Relaxed structures from a DFT study of the aqueous cleavage of the Si-O bond of Si(CH3)(OH)2-OSiH3 (a cluster model of a low-k organosilicate) by NH2OH (by its O); 3 further explicit waters

They can include metastable forms and fragments. Learned potentials proposed many of the starting structures.

The reactants' complex (1 C, 17 H, 1 N, 7 O and 2 Si atoms, singlet), relaxed in B3LYP-D4 in a continuum of water:
28
pbc="F F F"
C -3.296 -0.903 -0.758
Si -1.617 -0.229 -0.406
O -0.47 -1.172 -1.136
O -1.386 -0.184 1.21
O -1.461 1.279 -1.05
Si -1.033 2.849 -0.852
O 0.992 0.249 2.121
N 1.603 -0.955 2.465
O 2.285 1.403 0.132
O 0.88 -2.864 0.542
O 1.651 0.091 -2.131
H -3.507 -0.88 -1.838
H -3.375 -1.948 -0.415
H -4.071 -0.314 -0.241
H 1.927 0.608 -1.326
H -0.45 -0.016 1.573
H 0.072 3.181 -1.783
H -2.201 3.71 -1.161
H -0.597 3.102 0.543
H 0.305 -0.702 -1.56
H 1.288 -1.278 3.392
H 2.627 -0.848 2.516
H 3.227 1.371 0.355
H 1.812 0.956 0.901
H 0.384 -2.31 -0.11
H 1.62 -3.242 0.043
H 1.389 -1.713 1.764
H 1.403 0.758 -2.789

The products' complex (1 C, 17 H, 1 N, 7 O and 2 Si atoms, singlet), relaxed in B3LYP-D4 in a continuum of water:
28
pbc="F F F"
C -2.833 1.345 1.391
Si -1.047 1.02 1.076
O -0.118 1.901 2.093
O -0.598 -0.549 1.246
O -0.729 -2.058 -0.981
Si -1.646 -1.596 -2.28
O -0.836 1.491 -0.522
N 0.492 1.45 -1.066
O 2.368 0.961 2.564
O 1.879 -2.401 -1.172
O 2.563 -0.024 0.006
H -3.107 1.008 2.403
H -3.061 2.42 1.313
H -3.46 0.803 0.666
H 3.361 0.334 -0.414
H -0.691 -1.142 0.459
H -2.929 -1.1 -1.733
H -1.898 -2.743 -3.188
H -0.972 -0.521 -3.053
H 0.796 1.569 2.307
H 0.365 1.087 -2.016
H 1.804 0.525 -0.359
H 2.355 0.231 3.203
H 2.527 0.532 1.686
H 0.252 -2.245 -1.098
H 2.193 -3.144 -0.635
H 0.765 2.432 -1.182
H 2.205 -1.586 -0.713

An intermediate (1 C, 17 H, 1 N, 7 O and 2 Si atoms, singlet), relaxed in B3LYP-D4 in a continuum of water:
28
pbc="F F F"
C -1.867 -0.479 -0.578
Si -0.203 0.139 -1.176
O 1.24 -0.445 -0.48
O -0.045 1.514 -2.138
O -0.075 -0.939 -2.552
Si -0.55 -2.41 -3.049
O -0.227 1.341 0.304
N 0.941 2.082 0.484
O 1.363 -1.525 2.048
O -0.632 0.255 2.832
O 0.875 2.522 3.256
H -2.576 -0.523 -1.42
H -2.315 0.126 0.222
H -1.754 -1.51 -0.198
H 1.726 -1.038 -1.071
H 0.073 1.292 -3.073
H -1.996 -2.438 -3.404
H 0.226 -2.795 -4.257
H -0.325 -3.449 -2.004
H 0.969 2.884 -0.163
H 1.763 1.481 0.302
H 0.979 2.418 1.479
H 1.32 -1.172 1.126
H 1.109 -2.457 1.971
H -0.681 0.615 1.917
H 0.037 -0.46 2.73
H 0.323 3.252 3.576
H 0.302 1.717 3.314
